Relaxed structures: amorphous Fe42Co28B24Si6

A learned potential made each cell by melting and quenching, and DFT then relaxed it at 0 K.

A cell of the glass, with its volume free (24 B, 28 Co, 42 Fe and 6 Si atoms), relaxed in r2SCAN:
100
Lattice="9.9748 0 0 0 9.9748 0 0 0 9.9748" pbc="T T T"
B 4.315 2.147 0.038
B 1.629 3.465 0.021
Fe 7.466 5.383 0.087
B 8.585 1.987 0.233
Fe 3.601 5.396 0.171
Fe 9.57 4.079 0.361
Co 4.262 0.331 0.831
Co 4.178 7.598 0.98
Fe 6.276 9.193 0.98
B 1.739 4.928 1.086
Fe 1.863 7.054 1.064
Fe 0.41 1.504 1.276
Fe 7.366 3.274 1.25
Co 2.196 9.485 1.343
Co 3.218 3.333 1.36
Co 0.018 9.075 1.407
Fe 9.388 6.779 1.629
B 1.102 3.464 1.772
Fe 5.395 5.045 1.761
B 8.061 8.687 1.844
Fe 7.978 0.824 1.876
Fe 5.41 2.293 1.895
Fe 6.705 7.134 2.136
B 5.372 0.43 2.55
Si 3.264 1.323 2.697
Co 9.208 3.154 2.732
Fe 3.103 5.642 2.714
Co 0.731 5.201 2.848
Fe 8.03 5.182 2.771
B 4.721 6.926 2.888
Co 3.928 8.963 2.983
B 6.395 3.72 3.162
Fe 1.438 7.828 3.232
Co 1.284 0.144 3.393
B 9.421 1.179 3.384
Fe 1.396 2.541 3.577
Fe 4.233 3.49 3.6
Co 9.075 8.893 3.574
Fe 6.743 9.392 3.634
Co 7.282 1.978 3.802
Fe 6.081 5.615 4.107
B 3.464 7.149 4.141
Si 9.417 6.7 4.202
B 7.844 3.834 4.371
Co 4.92 1.195 4.48
B 9.305 2.473 4.647
Si 2.199 4.314 4.585
Co 5.32 7.824 4.679
Co 9.843 4.456 4.999
Si 2.271 1.069 5.149
Co 1.734 6.462 5.056
Co 5.938 3.536 5.27
Co 4.06 5.296 5.345
Fe 3.1 8.917 5.269
Fe 8.74 0.549 5.37
B 6.803 1.45 5.644
Fe 7.779 8.006 5.585
Fe 0.608 8.778 5.573
Fe 7.864 5.485 5.728
B 3.545 7.05 6.015
Fe 3.493 2.826 6.052
Co 8.114 2.962 6.234
Fe 5.884 9.702 6.195
B 4.021 0.668 6.336
Co 0.686 2.474 6.29
Co 5.869 6.815 6.62
Fe 1.834 4.732 6.829
Si 0.045 6.454 6.755
B 4.735 4.163 6.91
B 0.009 0.615 7.073
Fe 5.748 2.283 7.258
Co 1.992 7.486 7.307
Fe 4.294 8.424 7.444
Fe 2.151 0.949 7.466
Fe 9.053 8.721 7.474
Co 7.781 0.897 7.571
Co 6.539 4.697 7.593
Co 9.317 4.497 7.776
Fe 3.939 5.805 7.819
Fe 7.912 6.66 7.848
B 1.068 9.262 7.817
B 1.144 3.403 8.267
Fe 6.647 8.887 8.337
Fe 4.393 0.797 8.377
Fe 3.296 3.428 8.475
Co 9.931 1.907 8.676
Si 7.738 3.089 8.675
Fe 1.368 5.435 9.03
B 2.764 7.036 9.1
Fe 2.723 9.078 9.158
Co 5.672 6.796 9.28
Fe 0.502 7.85 9.285
B 9.358 6.045 9.394
B 4.851 8.931 9.426
Fe 5.465 3.793 9.537
B 0.835 0.084 9.566
Fe 6.43 1.332 9.748
Co 2.331 1.544 9.742
Co 8.658 9.969 9.675
Fe 8.074 7.745 9.93

A cell of the glass, with its volume free (24 B, 28 Co, 42 Fe and 6 Si atoms), relaxed in r2SCAN:
100
Lattice="10.0004 0 0 0 10.0004 0 0 0 10.0004" pbc="T T T"
Co 8.886 7.223 0.116
Co 4.799 4.171 0.163
Fe 7.239 3.736 0.261
Si 6.95 8.546 0.33
B 0.903 6.922 0.497
Co 2.387 4.883 0.575
B 8.41 5.44 0.692
Fe 6.432 6.213 0.688
Co 4.317 0.412 0.752
Si 3.324 2.462 0.831
Fe 8.977 9.701 0.825
Co 2.59 8.526 1.07
B 9.187 3.94 1.339
Si 4.02 6.351 1.308
Co 6.875 0.346 1.619
Fe 1.141 3.058 1.596
Co 5.746 2.394 1.761
Co 0.175 5.66 1.836
Fe 0.829 0.539 1.915
Co 8.623 2.105 1.864
B 5.824 4.406 1.921
B 1.985 6.572 1.942
Co 5.151 8.412 2.022
Fe 0.392 8.14 2.326
Co 3.836 3.941 2.427
Fe 7.738 4.847 2.547
Co 7.665 7.781 2.536
B 5.154 0.52 2.639
Fe 3.027 0.148 2.795
B 1.888 4.634 2.792
Fe 5.443 6.029 3.084
B 0.063 1.871 3.295
B 6.503 9.4 3.291
B 9.109 6.204 3.411
Fe 3.229 7.605 3.383
Fe 8.709 0.097 3.461
Fe 9.862 4.048 3.583
Co 1.99 2.328 3.741
B 6.016 7.829 3.806
Si 8.032 2.775 3.942
Co 6.004 3.771 4.044
Fe 1.293 6.201 4.016
Fe 4.298 2.17 4.084
Co 6.48 1.212 4.17
Fe 3.416 5.059 4.362
Co 9.25 7.884 4.427
Fe 4.682 9.494 4.41
Fe 1.035 9.995 4.453
Fe 7.331 6.174 4.707
B 2.983 0.788 4.853
B 5.395 5.28 5.08
Si 1.432 3.91 5.25
Co 4.925 7.227 5.304
Fe 7.051 8.972 5.287
B 8.101 1.199 5.354
Fe 9.939 2.078 5.358
B 2.924 6.946 5.391
B 6.072 2.529 5.732
Si 9.631 5.643 5.675
Fe 0.993 7.745 5.891
Fe 2.965 9.063 5.982
Fe 9.191 9.652 6.054
Co 4.427 3.58 6.179
Fe 7.882 3.925 6.189
B 4.094 5.617 6.274
Fe 2.331 1.999 6.426
Fe 4.57 1.095 6.454
Fe 2.031 5.568 6.574
Fe 8.302 7.267 6.794
Co 6.892 0.975 6.871
Co 6.077 5.56 6.923
Co 5.465 8.929 6.999
Co 0.17 4.015 7.349
Fe 1.039 0.255 7.396
Fe 3.845 7.296 7.442
Co 9.025 1.719 7.461
B 9.989 8.464 7.54
B 1.842 8.245 7.732
Fe 6.228 3.119 7.885
Fe 0.317 6.556 8.123
Co 3.727 4.759 8.153
Fe 8.175 9.28 8.275
B 8.435 3.38 8.364
Fe 6.472 7.322 8.408
Fe 3.267 9.702 8.425
B 1.721 4.997 8.513
Co 8.006 5.325 8.494
Co 4.112 2.036 8.637
Fe 1.962 3.009 8.75
Fe 5.767 0.227 8.893
B 6.027 5.038 8.861
B 9.768 0.544 9.05
B 4.71 6.161 9.193
Fe 2.521 6.854 9.228
Fe 7.65 1.448 9.508
Fe 0.79 8.753 9.49
Fe 9.811 2.43 9.718
Co 0.051 4.732 9.668
Fe 4.629 8.14 9.709
Co 1.847 0.912 9.909

A cell of the glass, with its volume free (24 B, 28 Co, 42 Fe and 6 Si atoms), relaxed in r2SCAN:
100
Lattice="9.9819 0 0 0 9.9819 0 0 0 9.9819" pbc="T T T"
Fe 0.231 1.802 0.11
Fe 6.785 6.915 0.061
Co 5.136 5.299 0.216
Fe 0.681 5.721 0.161
Fe 2.758 4.509 0.428
Fe 7.635 0.799 0.485
Fe 4.96 1.347 0.491
Co 2.612 2.119 0.471
Co 3.507 9.099 0.491
Fe 9.087 7.488 0.552
Fe 6.337 3.235 0.804
Fe 8.138 4.845 0.931
Fe 3.126 6.713 1.028
B 1.85 0.29 1.107
B 4.255 3.292 1.071
Fe 0.788 3.712 1.622
Fe 1.253 8.159 1.581
Co 9.719 9.973 1.616
B 5.211 9.645 1.724
Fe 5.261 7.478 1.839
Fe 8.579 2.406 1.929
Co 7.201 8.883 1.85
B 4.213 4.888 1.969
B 7.553 6.745 1.961
B 1.626 5.829 2.171
Co 3.638 0.894 2.312
Fe 9.578 6.078 2.496
Co 6.057 5.353 2.644
Fe 6.193 1.504 2.681
Co 1.268 1.552 2.655
B 5.128 3.426 2.672
B 6.961 3.591 2.738
Co 2.988 3.422 2.789
B 9.24 4.114 2.756
Co 3.349 8.476 2.839
Si 9.19 8.284 3.091
Co 3.315 5.977 3.401
Fe 8.299 0.478 3.465
Fe 5.516 9.334 3.829
Fe 7.069 7.119 3.933
B 4.9 7.274 3.938
Co 1.3 7.355 3.857
B 7.676 2.548 3.972
Fe 1.025 4.695 3.97
Co 9.685 2.624 4.219
Co 8.122 4.689 4.155
Si 2.911 0.253 4.316
Fe 4.39 2.11 4.385
Fe 0.507 0.102 4.509
Co 6.005 3.74 4.642
B 3.038 4.362 4.681
Si 9.329 6.495 4.919
Co 2.144 2.394 5.001
Fe 6.634 1.119 5.058
Fe 3.389 8.103 5.203
Co 4.893 5.795 5.309
Fe 8.219 8.736 5.414
B 8.721 1.003 5.611
B 0.507 8.119 5.559
Fe 2.141 6.029 5.817
B 1.684 4.006 6.032
Fe 5.802 7.938 5.988
Co 4.659 0.157 6.064
Fe 7.849 3.123 6.167
Co 9.74 4.633 6.182
Co 7.459 5.881 6.315
Fe 0.269 2.271 6.448
Fe 2.237 0.4 6.612
B 3.665 1.971 6.554
Co 3.704 4.024 6.55
B 5.903 4.404 6.615
B 3.894 6.796 6.739
Co 5.567 2.425 6.772
Co 9.866 9.677 6.84
Fe 7.216 0.286 7.094
Si 1.93 8.075 7.111
Fe 9.845 7.021 7.276
B 5.644 9.218 7.632
Fe 5.648 6.174 7.83
Fe 1.48 4.923 7.918
Fe 7.624 8.106 7.904
Fe 2.159 2.555 7.967
Co 3.947 8.417 8.036
B 0.593 1.109 8.085
Co 8.669 1.672 8.196
Co 4.168 0.893 8.325
Fe 6.933 4.073 8.468
Fe 9.41 3.878 8.616
Si 8.328 5.937 8.607
Fe 3.309 6.117 8.585
Si 6.392 1.802 8.736
Fe 4.484 3.449 8.796
Co 1.959 0.028 8.956
Fe 9.562 9.453 9.182
Co 1.54 7.686 9.26
B 1.22 3.603 9.55
B 4.677 7.325 9.668
Fe 5.784 9.157 9.656
B 8.161 2.808 9.853
B 7.736 8.811 9.862

A cell of the glass, with its volume free (24 B, 28 Co, 42 Fe and 6 Si atoms), relaxed in r2SCAN:
100
Lattice="9.9695 0 0 0 9.9695 0 0 0 9.9695" pbc="T T T"
Co 5.009 8.786 0.047
Si 3.351 0.54 0.303
Fe 5.657 1.488 0.284
Co 8.203 5.57 0.429
Co 1.642 2.188 0.47
Fe 1.787 7.095 0.645
Fe 1.219 9.436 0.576
Co 4.407 6.53 0.655
Co 2.733 4.788 0.778
B 6.076 5.351 0.844
Co 6.944 7.381 1.042
Fe 8.027 1.859 1.133
B 3.347 8.473 1.059
B 0.061 1.164 1.326
Fe 0.453 5.197 1.364
Co 8.668 9.516 1.362
Fe 3.766 2.583 1.562
B 8.403 4.009 1.643
Si 6.39 9.46 1.586
Si 6.088 3.347 1.779
B 3.014 6.252 2.278
Co 9.144 7.252 2.259
Co 0.076 3.058 2.363
Co 4.3 0.143 2.484
B 0.409 9.245 2.466
Fe 1.893 0.973 2.554
Co 4.56 4.933 2.624
Fe 6.969 5.559 2.687
Fe 4.842 7.631 2.679
Fe 2.389 8.439 2.829
Fe 2.25 3.943 2.906
Co 7.025 0.787 3.16
Co 9.38 1.038 3.325
B 8.827 9.062 3.337
Co 7.717 3.101 3.384
Fe 1.13 6.581 3.375
Co 5.232 2.281 3.629
Fe 9.052 5.118 3.604
Fe 7.022 7.975 3.582
B 3.246 2.058 3.767
B 5.505 6.08 4.09
B 3.933 8.632 4.201
B 9.457 2.899 4.393
Co 1.29 2.125 4.521
Fe 3.342 6.344 4.481
Fe 0.636 9.278 4.548
Co 2.92 0.295 4.846
Fe 5.655 9.786 4.788
Co 3.548 3.856 4.883
B 5.332 7.625 4.87
Fe 5.945 4.121 4.99
Fe 0.97 4.511 4.992
B 2.382 8.178 4.994
Si 8.823 7.647 5.068
Co 8.157 9.785 5.112
Si 7.062 1.91 5.319
Fe 7.118 6.149 5.383
Co 8.344 3.93 5.7
B 9.186 5.678 5.708
Fe 0.879 6.845 5.769
Fe 4.556 1.73 5.93
B 0.143 2.915 6.148
Fe 4.126 8.617 6.3
Fe 0.096 0.841 6.462
Fe 4.886 6.269 6.53
Fe 2.274 2.523 6.591
Fe 6.677 8.185 6.617
Co 2.496 5.18 6.674
B 2.722 7.189 6.692
Co 1.731 9.013 6.735
B 3.178 0.483 7
Fe 7.544 0.51 7.202
Si 4.351 3.953 7.22
Co 9.232 8.714 7.252
Fe 0.274 4.612 7.409
Co 6.635 4.706 7.41
Fe 8.444 6.531 7.497
Fe 6.103 2.45 7.697
Fe 8.542 2.681 7.679
Fe 5.212 0.077 7.958
B 0.615 2.431 7.975
Co 1.093 7.006 8.121
B 5.055 7.908 8.085
Co 1.795 0.83 8.402
Co 3.918 1.967 8.537
B 8.39 4.71 8.511
Fe 3.469 6.099 8.581
B 0.78 9.026 8.551
Fe 2.316 3.635 8.715
Fe 3.003 8.561 8.734
Fe 6.218 6.443 8.92
B 7.394 1.426 9.09
B 9.714 5.772 9.138
Fe 7.31 8.936 9.1
Fe 9.422 0.763 9.164
B 1.415 5.363 9.271
Fe 7.138 3.554 9.614
Co 4.837 4.108 9.657
Fe 9.735 3.515 9.768
Fe 9.356 7.825 9.785
